Relaxed surfaces of Mg2NiSiCu2 (C2/m)

Miller indices refer to the conventional cell with roughly a = 8.6 Å, b = 5.0 Å, c = 4.7 Å, beta = 125.6°. A slab's termination, or an adsorbate's site, needn't be the most stable one. Unless it was free, the lattice is the bulk crystal's, which may come from another functional.

A (110) slab (8 Cu, 8 Mg, 4 Ni and 4 Si atoms), relaxed in RPBE:
24
Lattice="4.8996 0 0 0.5876 8.5642 0 0 0 22.5902" pbc="T T F"
Cu 0.522 7.097 7.262
Mg 0.201 1.291 7.834
Mg 2.922 5.672 7.771
Cu 3.999 3.472 9.134
Si 1.574 3.455 9.171
Ni 0.483 5.594 9.2
Cu 1.87 7.771 9.246
Ni 2.653 1.367 9.264
Si 4.297 7.791 9.299
Mg 0.243 1.317 10.813
Mg 2.983 5.577 10.783
Cu 0.428 4.115 11.254
Cu 3.148 8.421 11.336
Mg 2.745 2.654 11.778
Mg 0.592 6.958 11.807
Ni 0.336 2.604 13.326
Si 4.179 4.745 13.291
Cu 1.706 4.765 13.344
Si 1.414 0.517 13.419
Ni 3.093 6.942 13.39
Cu 3.889 0.499 13.457
Mg 2.788 2.68 14.757
Mg 0.654 6.863 14.82
Cu 3.054 5.438 15.328

A (110) slab with H added as an adsorbate (16 Cu, 1 H, 16 Mg, 8 Ni and 8 Si atoms), relaxed in RPBE with the first 30 atoms held:
49
Lattice="-4.312 8.5642 0 -9.7992 0 0 0 0 22.5902" pbc="T T F"
Cu -9.277 7.097 6.012
Cu -4.378 7.097 6.012
Mg -11.776 5.672 6.521
Mg -6.877 5.672 6.521
Mg -9.599 1.291 6.584
Mg -4.699 1.291 6.584
Cu -10.699 3.472 7.884
Si -8.225 3.455 7.921
Cu -5.8 3.472 7.884
Si -3.326 3.455 7.921
Ni -9.317 5.594 7.95
Ni -4.417 5.594 7.95
Ni -7.146 1.367 8.014
Ni -2.247 1.367 8.014
Cu -12.829 7.771 7.996
Si -10.402 7.791 8.049
Cu -7.929 7.771 7.996
Si -5.502 7.791 8.049
Mg -11.715 5.577 9.533
Mg -6.816 5.577 9.533
Mg -9.556 1.317 9.563
Mg -4.656 1.317 9.563
Cu -9.371 4.115 10.004
Cu -4.471 4.115 10.004
Cu -11.551 8.421 10.086
Cu -6.652 8.421 10.086
Mg -7.054 2.654 10.528
Mg -2.155 2.654 10.528
Mg -9.207 6.958 10.557
Mg -4.307 6.958 10.557
Si -5.627 4.747 12.004
Cu -8.083 4.798 12.022
Ni -9.46 2.617 12.081
Ni -4.553 2.607 12.077
Si -10.5 4.753 12.079
Cu -3.192 4.772 12.096
Ni -11.607 6.956 12.144
Si -8.365 0.547 12.2
Cu -5.915 0.524 12.229
Si -3.479 0.521 12.179
Cu -1.001 0.503 12.216
Ni -6.706 6.929 12.204
Mg -2.113 2.689 13.507
Mg -9.125 6.877 13.547
Mg -6.978 2.733 13.592
Mg -4.266 6.86 13.57
Cu -6.734 5.315 14.107
Cu -11.66 5.452 14.079
H -6.903 4.048 15.104

A (110) slab with H added as an adsorbate (16 Cu, 1 H, 16 Mg, 8 Ni and 8 Si atoms), relaxed in RPBE with the first 30 atoms held:
49
Lattice="-4.312 8.5642 0 -9.7992 0 0 0 0 22.5902" pbc="T T F"
Cu -9.277 7.097 6.012
Cu -4.378 7.097 6.012
Mg -11.776 5.672 6.521
Mg -6.877 5.672 6.521
Mg -9.599 1.291 6.584
Mg -4.699 1.291 6.584
Cu -10.699 3.472 7.884
Si -8.225 3.455 7.921
Cu -5.8 3.472 7.884
Si -3.326 3.455 7.921
Ni -9.317 5.594 7.95
Ni -4.417 5.594 7.95
Ni -7.146 1.367 8.014
Ni -2.247 1.367 8.014
Cu -12.829 7.771 7.996
Si -10.402 7.791 8.049
Cu -7.929 7.771 7.996
Si -5.502 7.791 8.049
Mg -11.715 5.577 9.533
Mg -6.816 5.577 9.533
Mg -9.556 1.317 9.563
Mg -4.656 1.317 9.563
Cu -9.371 4.115 10.004
Cu -4.471 4.115 10.004
Cu -11.551 8.421 10.086
Cu -6.652 8.421 10.086
Mg -7.054 2.654 10.528
Mg -2.155 2.654 10.528
Mg -9.207 6.958 10.557
Mg -4.307 6.958 10.557
Si -10.518 4.727 12.03
Si -5.637 4.755 12.008
Ni -6.772 6.924 12.033
Ni -9.461 2.59 12.097
Ni -4.575 2.6 12.074
Cu -3.204 4.763 12.12
Si -8.4 0.495 12.2
Cu -5.92 0.496 12.213
Si -3.486 0.509 12.19
Cu -1.02 0.477 12.208
Cu -8.088 4.763 12.191
Ni -11.639 6.944 12.172
Mg -6.994 2.687 13.504
Mg -2.118 2.658 13.507
Mg -9.142 6.861 13.554
Mg -4.284 6.794 13.686
Cu -11.576 5.4 14.067
Cu -6.575 5.528 14.109
H -5.495 6.129 15.158

A (310) slab (16 Cu, 16 Mg, 8 Ni and 8 Si atoms), relaxed in RPBE:
48
Lattice="8.6911 0 0 -2.4309 9.2752 0 0 0 22.9298" pbc="T T F"
Cu 6.114 5.261 7.364
Mg 1.824 3.897 7.987
Mg 0.613 8.554 7.991
Si 5.225 1.19 8.25
Mg 7.46 3.049 8.237
Cu -0.384 5.8 8.239
Si 3.983 5.836 8.192
Cu 0.842 1.173 8.277
Ni 4.624 3.519 8.329
Mg 6.248 7.783 8.277
Ni 3.386 8.243 8.374
Cu 3.101 1.762 9.312
Cu 1.891 6.391 9.255
Mg 7.409 0.461 10.132
Mg 6.215 5.08 10.129
Ni 1.598 0.007 10.355
Cu 5.34 2.337 10.42
Si 0.975 2.358 10.385
Ni 0.412 4.671 10.394
Si -0.21 6.974 10.386
Cu 4.135 6.968 10.391
Mg 3.309 4.257 10.628
Mg 2.091 8.879 10.65
Cu 7.581 2.932 11.471
Cu 6.367 7.557 11.459
Mg 3.166 1.609 12.28
Mg 1.948 6.232 12.302
Cu 1.122 3.521 12.539
Si 5.466 3.515 12.544
Ni 4.844 5.818 12.536
Si 4.281 8.13 12.545
Cu -0.083 8.152 12.509
Ni 6.089 1.207 12.575
Mg 0.279 0.753 12.798
Mg -0.958 5.409 12.801
Cu 2.156 8.727 13.618
Cu 3.366 4.098 13.675
Ni 1.87 2.246 14.556
Ni 0.632 6.97 14.6
Si 2.462 0.024 14.68
Cu 6.846 0.04 14.653
Mg 7.7 2.706 14.653
Si 1.273 4.653 14.737
Cu 5.64 4.689 14.691
Mg 6.488 7.44 14.693
Mg 4.643 1.935 14.938
Mg 3.432 6.592 14.943
Cu -0.858 5.228 15.566

A (310) slab with H added as an adsorbate (16 Cu, 1 H, 16 Mg, 8 Ni and 8 Si atoms), relaxed in RPBE with the first 27 atoms held:
49
Lattice="8.6911 0 0 -2.4309 9.2752 0 0 0 22.9298" pbc="T T F"
Cu 6.114 5.261 6.114
Mg 1.824 3.897 6.737
Mg 0.613 8.554 6.741
Si 3.983 5.836 6.942
Cu 0.842 1.173 7.027
Si 5.225 1.19 7
Mg 7.46 3.049 6.987
Cu -0.384 5.8 6.989
Mg 6.248 7.783 7.027
Ni 4.624 3.519 7.079
Ni 3.386 8.243 7.124
Cu 1.891 6.391 8.005
Cu 3.101 1.762 8.062
Mg 7.409 0.461 8.882
Mg 6.215 5.08 8.879
Ni 1.598 0.007 9.105
Si 0.975 2.358 9.135
Ni 0.412 4.671 9.144
Si -0.21 6.974 9.136
Cu 4.135 6.968 9.141
Cu 5.34 2.337 9.17
Mg 3.309 4.257 9.378
Mg 2.091 8.879 9.4
Cu 7.581 2.932 10.221
Cu 6.367 7.557 10.209
Mg 3.166 1.609 11.03
Mg 1.948 6.232 11.052
Cu 1.127 3.529 11.288
Si 5.461 3.52 11.27
Si 4.244 8.136 11.267
Cu -0.092 8.153 11.261
Ni 6.144 1.197 11.412
Ni 4.856 5.868 11.363
Mg 0.279 0.752 11.541
Mg -0.966 5.415 11.558
Cu 2.128 8.74 12.341
Cu 3.374 4.11 12.447
Ni 1.865 2.244 13.297
Mg 7.682 2.705 13.348
Si 2.458 0.021 13.443
Cu 5.65 4.664 13.435
Ni 0.616 6.975 13.363
Si 1.268 4.656 13.474
Mg 6.48 7.423 13.474
Cu 4.392 9.263 13.467
Mg 4.637 1.94 13.685
Mg 3.432 6.629 13.695
Cu -0.856 5.209 14.323
H 4.817 8.1 14.537

A (310) slab with H added as an adsorbate (16 Cu, 1 H, 16 Mg, 8 Ni and 8 Si atoms), relaxed in RPBE with the first 27 atoms held:
49
Lattice="8.6911 0 0 -2.4309 9.2752 0 0 0 22.9298" pbc="T T F"
Cu 6.114 5.261 6.114
Mg 1.824 3.897 6.737
Mg 0.613 8.554 6.741
Si 3.983 5.836 6.942
Cu 0.842 1.173 7.027
Si 5.225 1.19 7
Mg 7.46 3.049 6.987
Cu -0.384 5.8 6.989
Mg 6.248 7.783 7.027
Ni 4.624 3.519 7.079
Ni 3.386 8.243 7.124
Cu 1.891 6.391 8.005
Cu 3.101 1.762 8.062
Mg 7.409 0.461 8.882
Mg 6.215 5.08 8.879
Ni 1.598 0.007 9.105
Si 0.975 2.358 9.135
Ni 0.412 4.671 9.144
Si -0.21 6.974 9.136
Cu 4.135 6.968 9.141
Cu 5.34 2.337 9.17
Mg 3.309 4.257 9.378
Mg 2.091 8.879 9.4
Cu 7.581 2.932 10.221
Cu 6.367 7.557 10.209
Mg 3.166 1.609 11.03
Mg 1.948 6.232 11.052
Cu -0.079 8.16 11.248
Ni 6.066 1.232 11.348
Cu 1.117 3.521 11.29
Si 5.468 3.52 11.317
Ni 4.87 5.808 11.318
Si 4.276 8.137 11.29
Mg 0.279 0.745 11.529
Mg -0.955 5.422 11.526
Cu 3.357 4.092 12.441
Cu 2.14 8.705 12.381
Ni 1.836 2.237 13.313
Mg 7.701 2.692 13.322
Si 2.436 0.007 13.426
Cu 6.821 0.058 13.398
Ni 0.582 6.945 13.353
Mg 6.47 7.449 13.372
Si 1.26 4.648 13.479
Cu 5.591 4.71 13.479
Mg 4.588 1.883 13.673
Mg 3.408 6.605 13.69
Cu -0.87 5.216 14.323
H 6.597 4.099 14.691

A (22-1) slab (16 Cu, 16 Mg, 8 Ni and 8 Si atoms), relaxed in RPBE:
48
Lattice="8.2533 0 0 -2.8743 9.7567 0 0 0 22.9391" pbc="T T F"
Si 6.318 0.673 7.394
Mg 1.956 1.956 8.023
Mg 0.543 6.829 8
Cu 4.21 0.038 8.194
Cu 2.747 4.939 8.228
Cu 7.525 2.464 8.27
Cu -2.139 7.261 8.337
Ni 0.01 0.045 8.42
Mg 4.836 2.973 8.357
Mg 3.387 7.802 8.383
Ni -1.347 4.972 8.487
Si -0.811 9.097 9.238
Si 0.635 4.196 9.256
Mg 4.679 5.504 10.088
Mg 6.102 0.618 10.174
Ni 2.64 3.523 10.334
Cu 3.356 1.113 10.358
Cu 6.752 3.52 10.439
Cu 1.916 5.991 10.353
Ni 1.15 8.432 10.381
Cu 5.315 8.387 10.434
Mg 0.568 1.566 10.684
Mg -0.867 6.446 10.695
Si 3.206 7.735 11.449
Si 4.677 2.854 11.49
Mg 0.497 4.143 12.244
Mg -0.938 9.023 12.255
Cu 2.568 2.202 12.505
Cu 1.131 7.069 12.5
Ni 6.733 2.157 12.558
Cu 5.967 4.598 12.586
Ni 5.243 7.066 12.606
Cu 4.527 9.476 12.582
Mg 4.655 0.215 12.765
Mg 3.204 5.085 12.851
Si 0.44 1.492 13.701
Si -1.006 6.392 13.684
Ni 2.494 0.787 14.519
Ni 0.977 5.617 14.452
Mg 4.496 2.786 14.556
Cu 1.768 3.328 14.602
Mg 3.047 7.616 14.582
Cu 6.547 0.794 14.745
Cu 5.135 5.65 14.711
Cu 0.358 8.125 14.669
Mg -0.913 3.76 14.939
Mg -2.327 8.633 14.916
Si 4.439 0.159 15.545

A (22-1) slab with H added as an adsorbate (16 Cu, 1 H, 16 Mg, 8 Ni and 8 Si atoms), relaxed in RPBE with the first 27 atoms held:
49
Lattice="8.2533 0 0 -2.8743 9.7567 0 0 0 22.9391" pbc="T T F"
Si 6.318 0.673 6.144
Mg 1.956 1.956 6.773
Mg 0.543 6.829 6.75
Cu 4.21 0.038 6.944
Cu 7.525 2.464 7.02
Cu 2.747 4.939 6.978
Mg 4.836 2.973 7.107
Cu -2.139 7.261 7.087
Mg 3.387 7.802 7.133
Ni 0.01 0.045 7.17
Ni -1.347 4.972 7.237
Si 0.635 4.196 8.006
Si -0.811 9.097 7.988
Mg 4.679 5.504 8.838
Mg 6.102 0.618 8.924
Cu 3.356 1.113 9.108
Ni 2.64 3.523 9.084
Cu 1.916 5.991 9.103
Ni 1.15 8.432 9.131
Cu 6.752 3.52 9.189
Cu 5.315 8.387 9.184
Mg 0.568 1.566 9.434
Mg -0.867 6.446 9.445
Si 4.677 2.854 10.24
Si 3.206 7.735 10.199
Mg 0.497 4.143 10.994
Mg -0.938 9.023 11.005
Cu 2.561 2.229 11.274
Ni 6.737 2.166 11.319
Cu 5.972 4.601 11.335
Cu 1.138 7.029 11.275
Ni 5.237 7.064 11.344
Cu 4.52 9.476 11.326
Mg 4.654 0.216 11.51
Mg 3.208 5.077 11.593
Si 0.446 1.463 12.439
Si -1.018 6.41 12.413
Ni 2.501 0.791 13.278
Mg 4.501 2.774 13.309
Ni 0.941 5.59 13.25
Mg 3.047 7.613 13.33
Cu 1.784 3.291 13.404
Cu 0.349 8.122 13.42
Cu 6.553 0.787 13.496
Cu 5.134 5.645 13.456
Mg -0.95 3.748 13.676
Mg -2.332 8.635 13.668
Si 4.449 0.146 14.284
H 0.967 4.427 14.395

A (22-1) slab with H added as an adsorbate (16 Cu, 1 H, 16 Mg, 8 Ni and 8 Si atoms), relaxed in RPBE with the first 27 atoms held:
49
Lattice="8.2533 0 0 -2.8743 9.7567 0 0 0 22.9391" pbc="T T F"
Si 6.318 0.673 6.144
Mg 1.956 1.956 6.773
Mg 0.543 6.829 6.75
Cu 4.21 0.038 6.944
Cu 7.525 2.464 7.02
Cu 2.747 4.939 6.978
Mg 4.836 2.973 7.107
Cu -2.139 7.261 7.087
Mg 3.387 7.802 7.133
Ni 0.01 0.045 7.17
Ni -1.347 4.972 7.237
Si 0.635 4.196 8.006
Si -0.811 9.097 7.988
Mg 4.679 5.504 8.838
Mg 6.102 0.618 8.924
Cu 3.356 1.113 9.108
Ni 2.64 3.523 9.084
Cu 1.916 5.991 9.103
Ni 1.15 8.432 9.131
Cu 6.752 3.52 9.189
Cu 5.315 8.387 9.184
Mg 0.568 1.566 9.434
Mg -0.867 6.446 9.445
Si 4.677 2.854 10.24
Si 3.206 7.735 10.199
Mg 0.497 4.143 10.994
Mg -0.938 9.023 11.005
Cu 1.131 7.069 11.245
Cu 2.557 2.207 11.261
Ni 6.717 2.181 11.346
Cu 5.978 4.633 11.262
Cu 4.529 9.477 11.322
Ni 5.217 7.043 11.424
Mg 4.657 0.21 11.514
Mg 3.197 5.084 11.577
Si -0.985 6.397 12.407
Si 0.424 1.48 12.472
Ni 0.985 5.615 13.201
Ni 2.492 0.795 13.283
Mg 4.491 2.754 13.302
Mg 3.055 7.612 13.305
Cu 1.748 3.327 13.351
Cu 0.361 8.128 13.413
Cu 6.552 0.755 13.49
Cu 5.17 5.597 13.491
Mg -0.913 3.784 13.692
Mg -2.321 8.638 13.667
Si 4.444 0.151 14.3
H 5.44 4.262 14.445
